Relaxed surfaces of ZnSiP2 (I-42d)

Miller indices refer to the conventional cell with roughly a = 5.4 Å, c = 10.4 Å. A slab's termination, or an adsorbate's site, needn't be the most stable one. Unless it was free, the lattice is the bulk crystal's, which may come from another functional.

A (101) slab (24 P, 12 Si and 12 Zn atoms), relaxed in r2SCAN+rVV10:
48
Lattice="5.3633 0 0 0 11.7376 0 0 0 28.2519" pbc="T T F"
P 4.628 10.627 7.253
P 4.091 6.272 8.026
Zn 5.163 8.392 7.968
Zn 1.864 2.866 8.074
P 0.979 0.227 8.174
Si 0.137 4.529 8.709
Si 2.872 10.595 8.778
P 4 2.855 9.294
P 1.685 8.711 9.264
Si 2.839 6.85 9.844
Si 5.214 1.051 10.001
P 1.36 5.255 10.483
P 3.946 11.099 10.658
Zn 0.09 9.275 11.066
Zn 2.684 3.448 11.172
P 1.221 1.668 11.705
P 3.991 7.505 11.693
Zn 0.027 5.75 12.33
Zn 2.606 11.644 12.456
P 4.041 3.936 13.021
P 1.321 9.782 13.016
Si 0.002 2.195 13.529
Si 2.705 8.069 13.486
P 1.459 6.286 14.093
P 4.141 0.421 14.158
Si 2.683 4.513 14.723
Si 0.024 10.376 14.766
P 1.36 2.772 15.231
P 4.003 8.663 15.236
Zn 5.287 6.801 15.796
Zn 2.709 0.958 15.922
P 3.902 5.04 16.547
P 1.31 10.94 16.559
Zn 0.002 3.259 17.08
Zn 2.772 9.17 17.186
P 1.265 7.346 17.594
P 4.042 1.452 17.768
Si 2.532 5.657 18.251
Si 0.157 11.595 18.408
P 1.318 3.852 18.958
P 4.367 9.734 18.988
Si 2.819 2.178 19.543
Si 0.19 7.85 19.474
P 3.66 6.48 20.078
P 1.41 0.435 20.226
Zn 4.546 3.842 20.178
Zn 2.481 10.053 20.284
P 1.946 7.818 20.999

A (100) slab (32 P, 16 Si and 16 Zn atoms), relaxed in r2SCAN+rVV10:
64
Lattice="10.4406 0 0 0 10.7265 0 0 0 24.6665" pbc="T T F"
P 4.608 3.523 6.957
P 8.442 4.522 6.957
P 6.025 1.75 7.087
P 7.026 6.295 7.087
Si 8.056 8.164 8.323
Si 4.995 10.607 8.323
Si 7.593 2.882 8.381
Si 5.458 5.163 8.381
Zn 3.041 2.931 8.533
Zn 10.01 5.114 8.533
Zn 3.369 8.721 8.554
Zn 9.681 10.05 8.554
P 9.08 1.471 9.451
P 3.971 6.574 9.451
P 6.525 9.386 9.503
P 1.305 4.022 9.624
P 1.305 9.386 9.699
P 3.858 1.175 9.75
P 9.193 6.87 9.75
P 6.525 4.022 9.934
Zn 7.795 0.005 10.929
Si 10.42 2.651 10.899
Si 2.63 5.394 10.899
Zn 5.256 8.04 10.929
Si 2.52 0.012 11.057
Zn 5.107 2.617 11.082
Zn 7.943 5.428 11.082
Si 0.09 8.033 11.057
P 1.249 1.392 12.253
P 9.176 3.916 12.343
P 3.875 4.129 12.343
P 1.361 6.653 12.253
P 9.095 9.279 12.324
P 3.956 9.492 12.324
P 6.47 1.289 12.413
P 6.581 6.755 12.413
Zn 10.328 0.065 13.584
Si 7.74 2.67 13.609
Si 5.311 5.375 13.609
Zn 2.723 7.98 13.584
Zn 2.575 2.676 13.738
Zn 0.035 5.369 13.738
Si 5.2 0.031 13.767
Si 7.851 8.014 13.767
P 1.305 9.386 14.732
P 9.078 1.507 14.917
P 3.973 6.538 14.917
P 6.525 4.022 14.968
P 6.525 9.386 15.043
P 3.859 1.211 15.216
P 1.305 4.022 15.164
P 9.191 6.834 15.216
Zn 4.461 3.358 16.113
Zn 8.59 4.687 16.113
Zn 4.789 8.294 16.134
Zn 8.261 10.477 16.134
Si 10.215 2.801 16.343
Si 2.835 5.244 16.343
Si 0.238 8.245 16.286
Si 2.372 10.526 16.286
P 0.805 0.932 17.58
P 1.805 7.113 17.58
P 3.222 8.886 17.709
P 9.829 9.885 17.709

A (101) slab (24 P, 12 Si and 12 Zn atoms), relaxed in r2SCAN+rVV10 with the first 20 atoms held:
48
Lattice="6.4524 0 0 -1.9945 9.7563 0 0 0 28.8482" pbc="T T F"
P 3.204 3.055 11.741
P -1.02 7.933 11.741
Zn 0.997 2.493 12.337
Zn 3.226 7.371 12.337
P -0.095 4.466 13.011
P 2.134 9.344 13.011
Si 4.223 3.967 13.53
Si 0 8.845 13.53
P 0.902 0.966 14.126
P 3.131 5.844 14.126
Si 5.221 0.563 14.722
Si 0.997 5.441 14.722
P 4.201 2.503 15.241
P -0.022 7.381 15.241
Zn 1.994 2.037 15.915
Zn 4.223 6.915 15.915
P 0.975 4.073 16.511
P 3.204 8.951 16.511
Zn 5.221 3.511 17.108
Zn 0.997 8.389 17.108
P 1.516 6.104 7.257
Zn -0.64 6.602 7.954
P 1.984 4.037 8.088
P 4.368 8.387 8.112
Si 2.307 7.661 8.793
P 1.18 9.639 9.083
Si 0.227 3.237 9.227
P 5.233 4.844 9.37
Si -0.889 9.218 9.832
Si 3.135 4.491 10.035
P 0.011 1.419 10.42
P 2.192 6.393 10.614
Zn 4.146 0.933 10.997
Zn -0.012 5.917 11.18
P 1.898 0.594 17.689
P 4.13 5.511 17.824
Si 6.273 0.078 18.318
Si 2.005 4.962 18.317
P 5.106 1.947 18.868
P 0.864 6.85 18.965
Si 3.053 1.202 19.515
Si -1.311 6.523 19.597
P 1.956 3.265 19.979
Zn 1.937 8.632 20.088
P 4.29 8.565 20.162
Zn -0.353 3.429 20.357
Zn 3.455 4.438 21.139
P -1.041 5.348 21.517
